Relaxed structures: In0.625Ga0.375As/AlAs0.125Sb0.875 on InAs(110)

Each layer is strained to the substrate's lattice, and an alloy is one quasirandom cell.

Bulk In0.625Ga0.375As, strained in its (110) plane (16 As, 6 Ga and 10 In atoms), relaxed in r2SCAN+rVV10:
32
Lattice="8.6069 0 0 0 12.172 0 0 0 8.2443" pbc="T T T"
As 2.149 10.526 0.939
As 6.458 10.526 0.939
As 2.265 4.668 1.021
As 6.342 4.668 1.021
In 0 6.107 0.991
Ga 4.303 6.112 0.991
In 0 12.098 0.996
In 4.303 12.084 1.007
As 0 1.543 3.088
In 2.19 3.073 3.135
In 6.417 3.073 3.135
As 4.303 7.459 3.084
In 2.186 9.047 3.124
In 6.421 9.047 3.124
As 4.303 1.42 3.201
As 0 7.562 3.191
As 2.151 4.783 5.168
As 6.456 4.782 5.168
Ga 4.303 6.133 5.182
Ga 0 6.15 5.195
As 2.258 10.641 5.238
As 6.349 10.641 5.237
In 0 12.107 5.183
Ga 4.303 12.105 5.196
As 4.303 1.471 7.119
As 0 7.731 7.117
As 0 1.594 7.214
In 2.19 3.079 7.176
In 6.416 3.079 7.176
As 4.304 7.626 7.208
Ga 2.185 9.08 7.173
Ga 6.422 9.081 7.173

A superlattice of the two layers (32 Al, 36 As, 12 Ga, 20 In and 28 Sb atoms), relaxed in r2SCAN:
128
Lattice="8.6069 0 0 0 12.172 0 0 0 33.7816" pbc="T T T"
As 2.258 4.534 0.924
As 6.347 4.537 0.984
As 2.153 10.537 1.001
As 6.453 10.533 0.958
In 0.006 12.082 0.981
In 0.003 5.961 1.071
Ga 4.299 5.972 1.052
In 4.298 12.082 1.059
As 8.603 1.466 3.111
In 2.187 2.978 3.09
In 6.417 2.983 3.132
As 4.305 7.367 3.104
In 2.189 8.964 3.124
In 6.416 8.977 3.104
As 8.604 7.486 3.21
As 4.305 1.356 3.268
As 2.15 4.699 5.134
As 6.458 4.703 5.162
Ga 0 6.078 5.215
Ga 4.304 6.055 5.207
As 6.348 10.545 5.244
In 0.001 12.016 5.202
Ga 4.302 12.012 5.235
As 2.258 10.545 5.251
As 0.001 7.644 7.149
As 4.302 1.386 7.151
As 0 1.503 7.24
In 2.187 2.998 7.16
In 6.419 2.995 7.173
As 4.302 7.54 7.236
Ga 2.183 8.997 7.195
Ga 6.424 8.996 7.19
As 2.147 10.45 9.2
As 6.459 10.449 9.2
As 2.262 4.575 9.269
As 6.343 4.578 9.272
In 0 6.021 9.267
Ga 4.302 6.02 9.256
In 0 12.029 9.293
In 4.302 12.007 9.291
As 4.302 7.368 11.347
As 0 1.465 11.407
In 2.189 3 11.403
In 6.417 2.997 11.395
In 2.186 8.96 11.373
In 6.42 8.959 11.378
As 4.303 1.348 11.484
As 0 7.473 11.472
As 6.455 4.695 13.438
As 2.152 4.69 13.46
Ga 0 6.065 13.483
Ga 4.304 6.056 13.454
As 2.256 10.568 13.471
As 6.351 10.567 13.479
In 0 12.018 13.509
Ga 4.303 12.028 13.478
As 4.307 1.385 15.417
In 6.437 2.976 15.436
As 4.304 7.617 15.434
As 0 7.663 15.407
Ga 2.169 9.044 15.416
Ga 6.438 9.052 15.434
In 2.168 2.967 15.466
As 8.602 1.465 15.587
Al 0.003 6.25 17.442
Al 4.3 0.05 17.478
Al 4.3 6.21 17.49
Sb 2.131 10.687 17.533
Sb 6.472 4.682 17.639
Sb 6.478 10.681 17.574
Al 0.009 0.15 17.655
Sb 2.134 4.681 17.676
As 0.028 1.623 19.72
Sb 4.286 1.624 19.652
Al 6.566 3.041 19.736
Sb 0.02 7.647 19.706
Sb 4.282 7.653 19.722
Al 2.15 9.213 19.728
Al 6.456 9.171 19.764
Al 2.055 3.133 19.851
Al 4.305 0.101 21.828
Al 0.001 0.188 21.767
Al 4.192 6.04 21.844
Al 0.105 6.058 21.846
As 2.134 4.598 21.886
Sb 6.466 4.609 21.875
Sb 2.13 10.772 21.863
Sb 6.478 10.77 21.868
Sb 0.019 1.623 24.021
Sb 4.28 1.627 23.998
Al 2.144 3.209 23.954
Sb 0.016 7.653 23.983
Sb 4.287 7.652 24.002
Al 2.137 9.234 24.035
Al 6.469 9.21 24.022
Al 6.457 3.125 24.055
Al 4.29 0.101 26.179
Sb 2.136 4.612 26.226
Sb 6.471 4.618 26.239
Al 0.005 6.172 26.177
Al 4.297 6.15 26.214
Sb 2.13 10.752 26.223
Sb 6.477 10.751 26.221
Al 0.017 0.189 26.288
As 0.027 1.626 28.346
Sb 4.29 1.629 28.352
Al 6.566 3.031 28.379
Sb 0.016 7.661 28.362
Sb 4.286 7.666 28.388
Al 2.149 9.222 28.387
Al 6.457 9.195 28.395
Al 2.056 3.116 28.455
Al 0.002 0.19 30.384
Al 4.306 0.079 30.492
As 2.133 4.605 30.487
Sb 6.469 4.617 30.512
Al 4.192 6.039 30.493
Al 0.107 6.07 30.49
Sb 6.482 10.752 30.542
Sb 2.128 10.754 30.554
Sb 4.281 1.643 32.625
Sb 0.017 1.692 32.583
Al 2.172 3.256 32.597
Sb 0.021 7.653 32.621
Al 6.431 3.171 32.734
Sb 4.285 7.581 32.693
Al 2.162 9.2 32.738
Al 6.448 9.166 32.699
